Relaxed surfaces of RbSb3Al4Te2 (P-4m2)

Miller indices refer to the conventional cell with roughly a = 4.3 Å, c = 16.6 Å. A slab's termination, or an adsorbate's site, needn't be the most stable one. Unless it was free, the lattice is the bulk crystal's, which may come from another functional.

A (001) slab (8 Al, 2 Rb, 6 Sb and 4 Te atoms), relaxed in r2SCAN+rVV10:
20
Lattice="6.1007 0 0 0 6.1007 0 0 0 32.7168" pbc="T T F"
Rb 3.05 0 8.437
Te 0 0 10.152
Te 3.05 3.05 10.152
Al 1.491 1.559 11.709
Al 4.61 4.541 11.709
Sb 3.05 0 13.21
Sb 0 3.05 13.297
Al 4.555 1.504 14.806
Al 1.546 4.596 14.806
Sb 0 0 16.358
Sb 3.05 3.05 16.358
Al 1.504 1.546 17.911
Al 4.596 4.555 17.911
Sb 3.05 0 19.419
Sb 0 3.05 19.506
Al 4.541 1.491 21.007
Al 1.559 4.61 21.007
Te 0 0 22.565
Te 3.05 3.05 22.565
Rb 0 3.05 24.28

A (201) slab (20 Al, 5 Rb, 15 Sb and 10 Te atoms), relaxed in r2SCAN+rVV10 with the first 18 atoms held:
50
Lattice="4.3138 0 0 0 33.9091 0 0 0 26.3177" pbc="T T F"
Al 2.157 17.672 11.357
Sb 2.157 2.257 11.554
Al 0 3.787 11.75
Te 0 22.294 11.95
Rb 2.157 7.517 12.229
Te 0 26.649 12.508
Al 2.157 28.201 12.707
Sb 2.157 12.777 12.903
Al 0 14.316 13.101
Sb 0 32.812 13.298
Al 2.157 0.443 13.496
Sb 2.157 18.937 13.694
Al 0 20.467 13.89
Te 0 5.065 14.089
Rb 2.157 24.197 14.368
Te 0 9.42 14.647
Al 2.157 10.972 14.847
Sb 2.157 29.457 15.043
Te 0 27.319 7.886
Rb 2.157 7.751 8.297
Sb 2.157 13.267 8.252
Al 2.157 28.608 8.627
Sb 0 33.166 8.7
Al 0 14.408 9.199
Sb 2.157 19.289 9.178
Al 2.157 0.442 9.676
Te 0 5.548 9.907
Rb 2.157 24.771 10.061
Te 0 10.095 10.226
Al 0 20.334 10.24
Al 2.157 11.681 10.428
Sb 2.157 30.054 10.797
Al 0 31.652 10.89
Sb 0 16.143 11.171
Al 0 31.05 15.328
Sb 0 15.642 15.435
Al 2.157 17.177 15.742
Sb 2.157 1.74 15.826
Al 0 3.329 16.058
Te 0 21.843 16.107
Rb 2.157 6.905 16.647
Al 0 13.368 16.776
Al 2.157 27.537 16.788
Al 2.157 33.405 17.172
Sb 2.157 11.994 17.34
Te 0 26.177 17.326
Al 0 19.598 17.391
Sb 0 32.004 17.81
Sb 2.157 18.299 18.169
Te 0 4.445 18.33

A (201) slab (20 Al, 5 Rb, 15 Sb and 10 Te atoms), relaxed in r2SCAN+rVV10 with the first 18 atoms held:
50
Lattice="4.3138 0 0 0 33.9091 0 0 0 26.3177" pbc="T T F"
Al 2.157 17.672 11.357
Sb 2.157 2.257 11.554
Al 0 3.787 11.75
Te 0 22.294 11.95
Rb 2.157 7.517 12.229
Te 0 26.649 12.508
Al 2.157 28.201 12.707
Sb 2.157 12.777 12.903
Al 0 14.316 13.101
Sb 0 32.812 13.298
Al 2.157 0.443 13.496
Sb 2.157 18.937 13.694
Al 0 20.467 13.89
Te 0 5.065 14.089
Rb 2.157 24.197 14.368
Te 0 9.42 14.647
Al 2.157 10.972 14.847
Sb 2.157 29.457 15.043
Te 0 27.282 7.893
Sb 2.157 13.265 8.247
Rb 2.157 7.755 8.29
Al 2.157 28.54 8.681
Sb 0 33.166 8.695
Al 0 14.407 9.197
Sb 2.157 19.291 9.174
Al 2.157 0.441 9.68
Te 0 5.539 9.894
Rb 2.157 24.731 10.059
Te 0 10.09 10.223
Al 0 20.334 10.24
Al 2.157 11.679 10.426
Sb 2.157 30.056 10.8
Al 0 31.657 10.888
Sb 0 16.142 11.17
Al 0 31.055 15.336
Sb 0 15.64 15.437
Al 2.157 17.177 15.745
Sb 2.157 1.747 15.819
Al 0 3.334 16.069
Te 0 21.848 16.105
Rb 2.157 6.894 16.672
Al 0 13.364 16.776
Al 2.157 27.521 16.767
Al 2.157 33.414 17.163
Sb 2.157 11.991 17.345
Te 0 26.173 17.341
Al 0 19.604 17.391
Sb 0 32.01 17.813
Sb 2.157 18.305 18.172
Te 0 4.46 18.326

A (214) slab (24 Al, 6 Rb, 18 Sb and 12 Te atoms), relaxed in r2SCAN+rVV10 with the first 24 atoms held:
60
Lattice="9.6461 0 0 3.8584 18.5028 0 0 0 26.2304" pbc="T T F"
Rb 10.611 14.481 11.228
Te 3.858 16.879 11.189
Te 7.717 12.084 11.267
Al 6.752 7.044 11.457
Sb 4.823 8.857 11.686
Al 3.858 3.818 11.876
Sb 1.929 5.632 12.105
Al 0.965 0.603 12.29
Sb 8.681 2.408 12.523
Al 5.788 11.064 12.796
Te 9.646 17.683 12.942
Te 3.858 12.888 13.02
Rb 6.752 15.286 12.981
Al 2.894 7.848 13.21
Sb 10.611 9.661 13.44
Al 9.646 4.623 13.629
Sb 7.717 6.437 13.858
Al 6.752 1.408 14.043
Sb 4.823 3.212 14.276
Al 11.575 11.868 14.55
Rb 12.54 16.091 14.735
Te 5.788 18.488 14.696
Te 9.646 13.693 14.774
Al 8.681 8.653 14.964
Sb 2.588 7.353 7.845
Sb 9.297 4.164 8.293
Sb 6.769 0.718 8.787
Al 3.738 5.228 8.795
Al 1.989 3.368 8.957
Rb 5.074 13.68 9.218
Te 11.389 11.26 9.522
Al 10.397 6.288 9.624
Al 3.149 9.114 9.634
Te 7.828 15.998 9.59
Sb 8.424 8.076 9.683
Al 7.66 2.946 9.994
Al 8.529 18.336 10.14
Sb 5.792 4.832 10.379
Sb 2.817 1.618 10.753
Al 9.472 10.083 10.995
Al 11.449 18.416 11.08
Sb 6.665 10.351 15.236
Al 5.898 5.394 15.48
Sb 3.809 7.166 15.683
Al 7.567 12.695 15.85
Al 3.085 2.02 15.929
Sb 1.106 3.869 15.964
Al 4.336 9.663 16.266
Te 7.601 1.031 16.511
Al 1.42 6.383 16.555
Al 8.335 3.488 16.857
Te 6.109 14.425 16.986
Sb 2.485 11.231 17.14
Rb 8.883 16.99 17.052
Sb 9.065 7.721 17.539
Al 3.682 13.53 17.502
Sb 7.117 5.547 17.9
Te 3.711 1.597 18.303
Te 11.992 15.426 18.32
Rb 4.6 18.228 18.45

A (114) slab (20 Al, 5 Rb, 15 Sb and 10 Te atoms), relaxed in r2SCAN+rVV10:
50
Lattice="6.1007 0 0 0 20.7769 0 0 0 28.3542" pbc="T T F"
Te 5.58 4.943 7.954
Sb 0.033 0.631 8.279
Rb 2.574 6.572 8.647
Al 4.734 2.786 8.828
Sb 0.16 17.177 8.9
Al 4.925 19.398 9.401
Sb 0.259 12.938 9.567
Al 5.033 15.172 10.032
Te 2.749 3.177 10.458
Te 0.163 8.695 10.538
Al 1.282 0.994 10.625
Al 5.133 10.996 10.774
Sb 2.93 19.7 11.084
Al 1.423 17.529 11.241
Rb 5.963 5.111 11.681
Sb 3.014 15.42 11.691
Al 1.51 13.244 11.936
Sb 3.067 11.124 12.382
Al 1.58 8.94 12.756
Te 5.986 1.408 12.867
Te 3.045 6.792 12.948
Al 4.49 20.045 13.224
Sb 6.093 17.905 13.481
Al 4.593 15.736 13.823
Rb 2.922 3.223 14.177
Sb 0.062 13.612 14.177
Al 4.593 11.487 14.531
Sb 6.093 9.318 14.873
Al 4.49 7.178 15.13
Te 3.045 20.432 15.406
Te 5.986 5.039 15.487
Al 1.58 18.283 15.598
Sb 3.067 16.099 15.973
Al 1.51 13.979 16.418
Rb 5.963 1.335 16.673
Sb 3.014 11.803 16.663
Al 1.423 9.694 17.113
Sb 2.93 7.523 17.27
Al 5.133 16.227 17.58
Al 1.282 5.452 17.729
Te 0.163 18.528 17.817
Te 2.749 3.27 17.896
Al 5.033 12.051 18.322
Sb 0.259 14.285 18.787
Al 4.925 7.825 18.953
Al 4.734 3.66 19.526
Sb 0.16 10.046 19.454
Rb 2.574 20.651 19.707
Sb 0.033 5.815 20.075
Te 5.58 1.504 20.4

A (201) slab (40 Al, 10 Rb, 30 Sb and 20 Te atoms), relaxed in r2SCAN+rVV10 with the first 40 atoms held:
100
Lattice="8.6277 0 0 0 33.9091 0 0 0 26.597" pbc="T T F"
Al 0 14.865 11.241
Al 4.314 14.865 11.241
Sb 0 33.36 11.438
Sb 4.314 33.36 11.438
Al 2.157 0.992 11.636
Al 6.471 0.992 11.636
Sb 2.157 19.486 11.833
Sb 6.471 19.486 11.833
Al 0 21.016 12.03
Al 4.314 21.016 12.03
Te 0 5.614 12.229
Te 4.314 5.614 12.229
Rb 2.157 24.746 12.508
Rb 6.471 24.746 12.508
Te 0 9.969 12.787
Te 4.314 9.969 12.787
Al 2.157 11.521 12.986
Al 6.471 11.521 12.986
Sb 2.157 30.006 13.183
Sb 6.471 30.006 13.183
Al 0 31.545 13.38
Al 4.314 31.545 13.38
Sb 0 16.131 13.578
Sb 4.314 16.131 13.578
Al 2.157 17.672 13.775
Al 6.471 17.672 13.775
Sb 2.157 2.257 13.973
Sb 6.471 2.257 13.973
Al 0 3.787 14.169
Al 4.314 3.787 14.169
Te 0 22.294 14.368
Te 4.314 22.294 14.368
Rb 2.157 7.517 14.647
Rb 6.471 7.517 14.647
Te 0 26.649 14.927
Te 4.314 26.649 14.927
Al 2.157 28.201 15.126
Al 6.471 28.201 15.126
Sb 2.157 12.777 15.322
Sb 6.471 12.777 15.322
Te 0 6.055 8.05
Te 0 10.769 7.979
Te 4.314 10.79 7.988
Sb 2.157 30.45 8.538
Sb 6.471 30.45 8.538
Rb 2.163 25.043 8.586
Rb 6.464 25.043 8.586
Al 2.144 11.831 8.972
Al 6.484 11.831 8.972
Sb 0 16.413 9.049
Sb 4.314 16.425 9.059
Sb 2.113 2.592 9.503
Sb 6.515 2.592 9.503
Al 0 31.618 9.486
Al 4.314 31.618 9.487
Al 0 4.291 9.886
Al 2.151 17.607 10.003
Al 6.477 17.607 10.003
Rb 2.156 7.759 10.16
Rb 6.472 7.759 10.16
Te 4.314 22.769 10.206
Te 0 22.807 10.259
Al 4.314 3.634 10.451
Te 0 27.282 10.545
Te 4.314 27.283 10.548
Al 2.156 28.894 10.717
Al 6.471 28.894 10.717
Sb 2.157 13.337 11.092
Sb 6.47 13.337 11.092
Al 0 14.362 15.62
Al 4.314 14.367 15.625
Al 0 20.113 15.677
Sb 0 32.866 15.722
Sb 4.314 32.854 15.727
Al 2.163 0.512 16.013
Al 6.465 0.512 16.013
Sb 2.273 18.938 16.165
Sb 6.355 18.938 16.165
Te 0 5.159 16.42
Te 4.314 5.161 16.404
Al 4.314 20.739 16.427
Rb 2.228 24.365 16.915
Rb 6.4 24.365 16.915
Al 2.156 10.825 17.031
Al 6.472 10.825 17.031
Al 0 30.594 17.047
Al 4.314 30.584 17.049
Al 2.144 16.651 17.465
Al 6.484 16.651 17.465
Sb 2.153 29.194 17.623
Sb 6.474 29.194 17.623
Al 0 2.922 17.686
Al 4.314 2.916 17.683
Te 0 9.554 17.725
Te 4.314 9.554 17.722
Sb 0 15.284 18.133
Sb 4.314 15.311 18.127
Sb 2.157 1.605 18.458
Sb 6.47 1.605 18.458
Te 4.314 21.93 18.604

A (115) slab (40 Al, 10 Rb, 30 Sb and 20 Te atoms), relaxed in r2SCAN+rVV10 with the first 34 atoms held:
100
Lattice="12.2014 0 0 3.0503 22.7029 0 0 0 27.1975" pbc="T T F"
Sb 6.101 8.107 11.513
Sb 12.201 8.107 11.513
Al 4.576 5.94 11.606
Al 10.676 5.94 11.606
Te 6.101 3.756 11.684
Te 12.201 3.756 11.684
Rb 6.101 0.081 12.469
Rb 12.201 0.081 12.469
Al 7.626 16.925 13.332
Al 13.727 16.925 13.332
Te 3.05 19.108 13.254
Te 9.151 19.108 13.254
Sb 3.05 14.757 13.425
Sb 9.151 14.757 13.425
Al 7.626 12.583 13.512
Al 13.727 12.583 13.512
Sb 3.05 10.408 13.599
Sb 9.151 10.408 13.599
Al 1.525 8.232 13.685
Al 7.626 8.232 13.685
Sb 3.05 6.058 13.772
Sb 9.151 6.058 13.772
Te 3.05 1.707 13.944
Te 9.151 1.707 13.944
Al 1.525 3.891 13.865
Al 7.626 3.891 13.865
Rb 6.101 20.734 14.728
Rb 12.201 20.734 14.728
Te 6.101 17.059 15.513
Te 12.201 17.059 15.513
Al 4.576 14.875 15.592
Al 10.676 14.875 15.592
Sb 6.101 12.708 15.685
Sb 12.201 12.708 15.685
Rb 12.315 4.169 8.079
Sb 9.264 18.783 8.595
Sb 3.172 18.856 8.581
Te 5.673 0.403 8.663
Te 11.819 0.558 8.744
Sb 9.349 14.504 8.793
Sb 3.25 14.554 8.788
Sb 9.408 10.225 8.953
Sb 3.3 10.267 8.96
Te 3.258 5.951 9.311
Al 7.869 20.888 9.323
Al 13.999 20.983 9.309
Te 9.293 5.865 9.372
Al 8.027 16.675 9.488
Al 14.124 16.737 9.462
Al 1.988 12.445 9.68
Al 8.088 12.397 9.68
Rb 8.699 1.995 9.859
Al 8.155 8.142 9.871
Al 2.07 8.176 9.892
Rb 2.972 2.035 10.188
Al 4.408 18.927 10.969
Al 10.524 18.929 10.957
Te 5.919 21.079 11.03
Te 12.027 21.111 10.992
Al 4.504 14.634 11.162
Al 10.61 14.641 11.159
Sb 6.033 16.802 11.189
Sb 12.145 16.81 11.178
Al 4.546 10.286 11.351
Al 10.647 10.284 11.351
Sb 6.063 12.469 11.352
Sb 12.163 12.475 11.352
Sb 6.06 8.345 15.845
Sb 12.167 8.341 15.846
Al 4.545 10.533 15.846
Al 10.649 10.529 15.846
Sb 6.041 4.017 16.019
Sb 12.138 4.001 16.009
Al 4.506 6.179 16.037
Al 10.609 6.176 16.036
Al 4.418 1.894 16.231
Al 10.515 1.88 16.237
Te 8.969 22.439 16.172
Te 15.08 22.406 16.204
Rb 9.072 18.782 17.01
Al 2.055 12.657 17.327
Al 8.171 12.657 17.304
Rb 2.608 18.818 17.331
Al 1.989 8.389 17.523
Al 8.09 8.402 17.511
Al 1.922 4.088 17.723
Al 8.029 4.132 17.721
Te 3.194 14.935 17.828
Te 9.354 14.882 17.884
Al 4.848 22.539 17.886
Al 10.924 22.628 17.875
Sb 3.305 10.569 18.243
Sb 9.404 10.571 18.238
Sb 3.245 6.272 18.407
Sb 9.355 6.302 18.406
Te 5.723 20.265 18.458
Te 11.781 20.407 18.525
Sb 3.168 1.968 18.611
Sb 9.271 2.025 18.609
Rb 6.206 16.654 19.12

A (110) slab (16 Al, 4 Rb, 12 Sb and 8 Te atoms), relaxed in r2SCAN+rVV10 with the first 16 atoms held:
40
Lattice="6.1007 0 0 0 16.8168 0 0 0 28.1014" pbc="T T F"
Sb 0 0 12.526
Sb 3.05 3.105 12.526
Te 0 6.213 12.526
Rb 3.05 8.408 12.526
Te 0 10.604 12.526
Sb 3.05 13.712 12.526
Al 1.525 1.553 14.051
Al 4.576 4.648 14.051
Al 1.525 12.169 14.051
Al 4.576 15.264 14.051
Sb 3.05 0 15.576
Sb 0 3.105 15.576
Te 3.05 6.213 15.576
Rb 0 8.408 15.576
Te 3.05 10.604 15.576
Sb 0 13.712 15.576
Rb 0.283 9.121 8.836
Sb 2.82 0.217 9.307
Sb 5.949 3.141 9.294
Sb 0.32 13.496 9.321
Te 3.315 10.637 9.491
Al 4.587 15.22 9.476
Te 2.718 6.298 9.555
Al 4.541 4.872 10.644
Al 4.559 1.515 10.927
Al 1.408 4.477 10.924
Al 4.662 12.195 10.942
Al 1.537 15.277 10.945
Al 4.587 1.54 17.157
Al 1.612 4.622 17.159
Al 4.459 12.34 17.178
Al 1.509 15.302 17.175
Al 1.491 11.945 17.458
Te 5.768 10.519 18.546
Al 1.536 1.597 18.625
Te 0.264 6.18 18.61
Sb 3.37 3.321 18.78
Sb 2.898 13.676 18.807
Sb 5.87 16.6 18.794
Rb 3.334 7.696 19.265

A (213) slab (24 Al, 6 Rb, 18 Sb and 12 Te atoms), relaxed in r2SCAN+rVV10 with the first 20 atoms held:
60
Lattice="9.6461 0 0 -1.9292 17.7849 0 0 0 25.8193" pbc="T T F"
Al 7.717 7.848 11.598
Al 4.823 4.608 11.694
Al 1.929 1.357 11.792
Al 6.752 15.901 11.887
Te 5.788 9.642 12.001
Sb 2.894 6.389 12.101
Sb 0 3.139 12.199
Rb -0.965 12.031 12.199
Sb 4.823 17.674 12.297
Te 1.929 14.421 12.397
Al 3.858 8.476 13.423
Al 0.965 5.235 13.518
Al 7.717 1.984 13.616
Al 2.894 16.529 13.712
Te 1.929 10.27 13.825
Sb 8.681 7.017 13.925
Sb 5.788 3.767 14.023
Rb 4.823 12.659 14.023
Sb 2.894 0.517 14.122
Te 7.717 15.049 14.221
Sb 0.658 5.173 8.114
Sb 7.349 2.112 8.158
Te 3.584 8.39 8.187
Rb 6.851 10.693 8.362
Sb 3.019 16.319 8.457
Al 2.985 4.287 8.746
Al 4.705 6.164 8.758
Te 0.11 13.02 8.827
Al 9.07 0.591 9.094
Al 1.718 7.107 9.684
Al 0.954 15.193 9.675
Al 8.695 3.893 9.788
Al 5.76 0.662 9.863
Te -0.135 8.976 10.068
Sb 6.796 5.741 10.265
Rb 2.795 11.184 10.341
Sb 3.861 2.448 10.392
Sb -0.897 16.983 10.499
Te 5.905 13.768 10.593
Al 3.824 15.27 10.689
Al 6.887 5.772 15.445
Al 0.121 8.942 15.375
Al 4.059 2.454 15.592
Al -0.863 17.023 15.659
Sb 2.057 4.225 15.759
Sb 4.855 7.553 15.769
Te 7.967 10.868 15.825
Sb 8.741 1.105 15.934
Te 3.8 15.861 16.046
Rb 1.156 13.241 16.494
Al 5.695 9.92 16.625
Al -0.31 3.575 16.7
Al 2.511 6.633 16.677
Al 6.295 0.543 16.808
Te 4.147 11.51 17.649
Sb 0.474 7.763 17.8
Sb 8.083 5.555 17.851
Rb 6.527 14.201 17.949
Te -0.224 16.221 17.922
Sb 5.084 2.419 17.985

A (100) slab (12 Al, 3 Rb, 9 Sb and 6 Te atoms), relaxed in r2SCAN+rVV10 with the first 10 atoms held:
30
Lattice="4.3138 0 0 0 16.8168 0 0 0 26.6846" pbc="T T F"
Sb 0 0 12.264
Al 2.157 1.553 12.264
Te 0 6.213 12.264
Te 0 10.604 12.264
Al 2.157 12.169 12.264
Sb 2.157 3.105 14.421
Al 0 4.648 14.421
Rb 2.157 8.408 14.421
Sb 2.157 13.712 14.421
Al 0 15.264 14.421
Te 0 11.001 7.298
Sb 0 16.66 7.632
Te 0 6.148 7.986
Al 2.157 12.145 8.205
Al 2.157 1.141 8.462
Rb 2.157 8.305 9.862
Al 0 4.725 10.046
Al 0 15.42 9.983
Sb 2.157 3.143 10.147
Sb 2.157 13.838 10.174
Sb 0 0.048 16.567
Te 0 6.234 16.576
Al 2.157 1.64 16.669
Te 0 10.626 16.681
Al 2.157 12.271 16.697
Al 0 4.034 17.983
Al 0 14.811 18.196
Rb 2.157 8.387 18.549
Sb 2.157 2.957 19.02
Sb 2.157 13.555 19.039

A (112) slab (16 Al, 4 Rb, 12 Sb and 8 Te atoms), relaxed in r2SCAN+rVV10 with the first 16 atoms held:
40
Lattice="6.1007 0 0 0 17.8892 0 0 0 29.0227" pbc="T T F"
Te 3.05 8.928 12.315
Al 4.576 13.829 12.47
Sb 3.05 0.839 12.625
Sb 0 11.849 13.375
Al 1.525 16.749 13.53
Te 0 3.76 13.685
Al 4.576 9.879 14.282
Rb 3.05 5.824 14.434
Sb 3.05 14.768 14.434
Al 4.576 1.769 14.585
Te 0 7.887 15.182
Al 1.525 12.788 15.338
Sb 0 17.687 15.493
Sb 3.05 10.809 16.242
Al 4.576 15.708 16.397
Te 3.05 2.72 16.552
Te 5.536 5.568 7.839
Rb 2.489 7.213 7.877
Al 4.761 3.793 9.382
Sb 0.124 1.622 9.522
Te 0.342 9.83 9.483
Sb 3.201 12.916 10.339
Te 2.812 4.726 10.833
Al 4.586 10.799 10.953
Al 5.042 17.838 11.139
Rb 5.958 6.771 11.447
Al 1.637 11.1 11.394
Sb 0.235 15.597 11.45
Al 1.352 2.683 11.654
Al 2.064 0.384 16.98
Al 1.479 8.764 17.203
Sb 6.091 13.684 17.3
Rb 5.92 4.959 17.662
Te 2.847 6.825 18.049
Al 4.626 11.629 18.255
Sb 3.376 16.728 18.613
Al 2.089 14.454 18.717
Sb 5.815 9.405 19.191
Al 1.515 11.151 19.417
Sb 3.275 12.757 20.348

A (112) slab (24 Al, 6 Rb, 18 Sb and 12 Te atoms), relaxed in r2SCAN+rVV10 with the first 16 atoms held:
60
Lattice="6.1007 0 0 0 17.8892 0 0 0 34.7577" pbc="T T F"
Te 0 7.887 15.182
Al 1.525 12.788 15.338
Sb 0 17.687 15.493
Sb 3.05 10.809 16.242
Al 4.576 15.708 16.397
Te 3.05 2.72 16.552
Al 1.525 8.838 17.15
Rb 0 4.784 17.301
Sb 0 13.728 17.301
Al 1.525 0.729 17.453
Te 3.05 6.847 18.05
Al 4.576 11.748 18.205
Sb 3.05 16.647 18.36
Sb 0 9.769 19.11
Al 1.525 14.668 19.265
Te 0 1.68 19.42
Rb 2.425 7.27 7.837
Te 5.47 5.637 7.861
Al 4.696 3.841 9.382
Sb 0.032 1.659 9.489
Te 0.39 9.908 9.493
Sb 3.156 13.003 10.263
Te 2.737 4.734 10.842
Al 4.638 10.964 10.91
Al 4.931 0.005 11.109
Sb 0.173 15.656 11.297
Rb 5.946 6.826 11.415
Al 1.661 11.185 11.416
Al 1.293 2.658 11.633
Te 3.202 9.1 12.314
Al 4.502 13.996 12.364
Sb 2.927 0.78 12.635
Sb 6.054 11.954 13.347
Al 1.387 16.649 13.449
Te 5.996 3.698 13.666
Rb 2.992 5.712 14.398
Al 4.691 9.935 14.379
Sb 3.024 14.777 14.436
Al 4.492 1.72 14.58
Al 4.52 7.801 20.033
Sb 3.089 12.715 20.196
Rb 2.956 3.743 20.283
Al 4.631 17.595 20.276
Te 5.97 5.795 20.799
Al 1.552 10.716 21.043
Sb 0.004 15.585 21.238
Sb 2.944 8.691 22.055
Al 4.553 13.655 22.244
Te 3.208 0.558 22.343
Al 2.093 16.16 22.723
Al 1.29 6.592 22.888
Sb 6.099 11.618 23.01
Rb 5.834 2.927 23.515
Te 2.753 4.743 23.777
Al 4.645 9.569 23.992
Sb 3.315 14.63 24.434
Al 2.067 12.318 24.499
Al 1.682 8.973 24.835
Sb 5.817 7.356 24.931
Sb 3.249 10.6 26.085

A (215) slab (28 Al, 7 Rb, 21 Sb and 14 Te atoms), relaxed in r2SCAN+rVV10 with the first 26 atoms held:
70
Lattice="9.6461 0 0 0 19.3869 0 0 0 27.4218" pbc="T T F"
Te 5.788 0.37 11.814
Al 0 5.852 12.006
Sb 7.717 7.679 12.07
Rb 2.894 17.373 12.07
Al 1.929 13.151 12.267
Te 0 14.988 12.325
Al 6.752 2.687 12.709
Sb 4.823 4.506 12.778
Al 8.681 9.986 12.97
Sb 6.752 11.812 13.035
Te 1.929 1.33 13.488
Al 5.788 6.812 13.679
Sb 3.858 8.639 13.743
Rb 8.681 18.332 13.743
Al 7.717 14.111 13.941
Te 5.788 15.948 13.999
Al 2.894 3.647 14.382
Sb 0.965 5.466 14.451
Al 4.823 10.946 14.644
Sb 2.894 12.772 14.708
Te 7.717 2.29 15.161
Al 1.929 7.772 15.353
Sb 0 9.599 15.417
Rb 4.823 19.292 15.417
Al 3.858 15.071 15.614
Te 1.929 16.908 15.672
Sb 8.474 8.976 7.697
Rb 1.384 16.02 8.348
Sb 5.559 5.848 8.43
Te 4.338 17.925 8.414
Al 9.605 6.968 8.905
Te 7.548 13.05 8.996
Sb 2.77 2.687 9.091
Al 7.871 5.099 9.272
Al 8.968 10.929 9.303
Sb 4.667 9.931 9.424
Al 6.597 8.101 9.513
Al 4.318 0.679 9.646
Al 3.924 4.774 10.224
Rb 6.911 16.495 10.264
Te 0.124 18.764 10.365
Sb 2.031 6.695 10.498
Al 5.613 12.097 10.548
Te 3.769 14.036 10.662
Al 1.118 1.656 10.895
Sb 8.739 3.469 11.161
Al 2.979 9.058 11.206
Sb 0.974 10.834 11.381
Al 8.693 4.561 16.006
Sb 6.912 6.547 16.133
Al 1.078 11.768 16.44
Sb 8.704 13.58 16.439
Te 3.779 3.234 16.903
Al 9.53 15.988 16.87
Al 4.685 5.573 16.972
Rb 1.098 0.921 17.143
Al 7.844 8.855 17.19
Sb 5.761 10.582 17.191
Al 6.363 13.118 17.536
Sb 2.995 7.316 17.88
Te 8.029 17.803 17.857
Al 3.435 9.864 18.182
Sb 4.427 14.658 18.255
Al 5.569 17.001 18.411
Te 9.412 4.394 18.592
Al 0.567 6.827 18.696
Rb 6.656 2.044 18.784
Sb 1.387 11.168 19.098
Te 4.182 18.932 19.063
Sb 9.094 9.019 19.581

A (212) slab (48 Al, 12 Rb, 36 Sb and 24 Te atoms), relaxed in r2SCAN+rVV10 with the first 44 atoms held:
120
Lattice="17.3613 0 0 -2.1438 19.1726 0 0 0 27.1821" pbc="T T F"
Rb 9.753 4.002 11.611
Rb 8.681 13.589 11.611
Al 13.395 6.351 11.711
Al 12.323 15.937 11.711
Al 16.929 3.834 11.959
Al 15.857 13.42 11.959
Te 12.415 1.388 12.061
Te 11.343 10.974 12.061
Al 3.112 1.319 12.204
Al 2.04 10.905 12.204
Sb 14.889 8.459 12.306
Sb 13.818 18.045 12.306
Al 5.574 8.388 12.452
Al 4.502 17.975 12.452
Sb 1.072 5.944 12.552
Sb 0 15.53 12.552
Sb 4.616 3.428 12.797
Sb 3.544 13.014 12.797
Te 8.162 0.913 13.042
Te 7.09 10.499 13.042
Rb 9.753 7.885 13.492
Rb 8.681 17.471 13.492
Al 14.467 0.647 13.591
Al 13.395 10.233 13.591
Al -0.433 7.717 13.839
Al -1.504 17.303 13.839
Te 12.415 5.271 13.941
Te 11.343 14.857 13.941
Al 3.112 5.201 14.085
Al 2.04 14.787 14.085
Sb 15.961 2.755 14.186
Sb 14.889 12.342 14.186
Al 6.646 2.684 14.333
Al 5.574 12.271 14.333
Sb 2.144 0.24 14.432
Sb 1.072 9.826 14.432
Sb 4.616 7.31 14.678
Sb 3.544 16.897 14.678
Te 8.162 4.795 14.923
Te 7.09 14.381 14.923
Rb 10.824 2.181 15.372
Rb 9.753 11.767 15.372
Al 14.467 4.529 15.471
Al 13.395 14.116 15.471
Sb 14.801 0.611 8.346
Sb 13.694 9.963 8.393
Te 10.13 12.661 8.401
Sb -0.97 17.62 8.447
Te 11.217 3.194 8.473
Sb -0.012 7.954 8.457
Sb 3.587 5.593 8.736
Sb 2.488 15.162 8.734
Al 15.276 6.544 9.031
Te 12.718 7.362 9.083
Rb 9.37 0.146 9.211
Te 7.089 3.058 9.17
Rb 8.231 9.761 9.233
Te 5.976 12.652 9.172
Al 2.893 3.191 9.303
Al 1.803 12.767 9.356
Al 15.056 15.73 9.396
Al 4.955 1.716 9.541
Al 13.376 2.552 9.488
Al 3.867 11.283 9.59
Al 12.021 11.644 9.619
Al 14.697 19.14 9.95
Al 15.784 9.495 9.993
Al 1.824 6.962 10.179
Te 10.276 16.516 10.201
Al 0.855 16.617 10.218
Al 11.392 18.807 10.37
Sb 14.87 4.475 10.507
Al 5.468 4.74 10.475
Sb 13.655 13.9 10.48
Al 4.38 14.34 10.481
Sb 1 2.027 10.7
Sb -0.107 11.597 10.727
Sb 3.485 9.041 10.899
Sb 2.456 18.675 10.911
Te 7.118 6.75 11.095
Te 6.017 16.343 11.085
Al 0.456 1.776 15.873
Te 12.51 9.244 15.866
Al -0.542 11.351 15.867
Te 11.45 18.728 15.855
Sb 15.959 6.697 16.123
Al 3.053 8.952 16.054
Sb 14.937 16.219 16.123
Al 1.994 18.55 16.056
Sb 2.034 3.914 16.216
Sb 0.952 13.551 16.223
Al 6.492 6.442 16.291
Al 5.42 16.01 16.292
Sb 5.702 1.552 16.615
Sb 4.559 11.167 16.598
Al 13.987 11.229 16.884
Te 7.105 17.955 16.89
Al 13.877 18.538 16.857
Te 8.152 8.453 16.971
Al 0.995 6.162 17.057
Al 0.013 15.815 17.123
Al 4.361 3.73 17.379
Al 3.291 13.382 17.383
Te 13.123 4.05 17.535
Rb 9.55 15.38 17.485
Al 6.899 10.603 17.71
Te 12.44 13.188 17.705
Al 8.022 0.876 17.784
Al 14.396 8.174 17.949
Rb 10.056 5.555 18.086
Sb 16.052 10.505 18.225
Sb 0.02 0.892 18.31
Sb 2.745 7.611 18.394
Sb 1.7 17.29 18.45
Sb 5.131 5.897 18.589
Sb 4.07 15.519 18.619
Te 8.283 12.206 18.947
Rb 13.392 1.159 19.246
Te 9.513 2.222 19.168
Rb 11.118 9.988 19.243
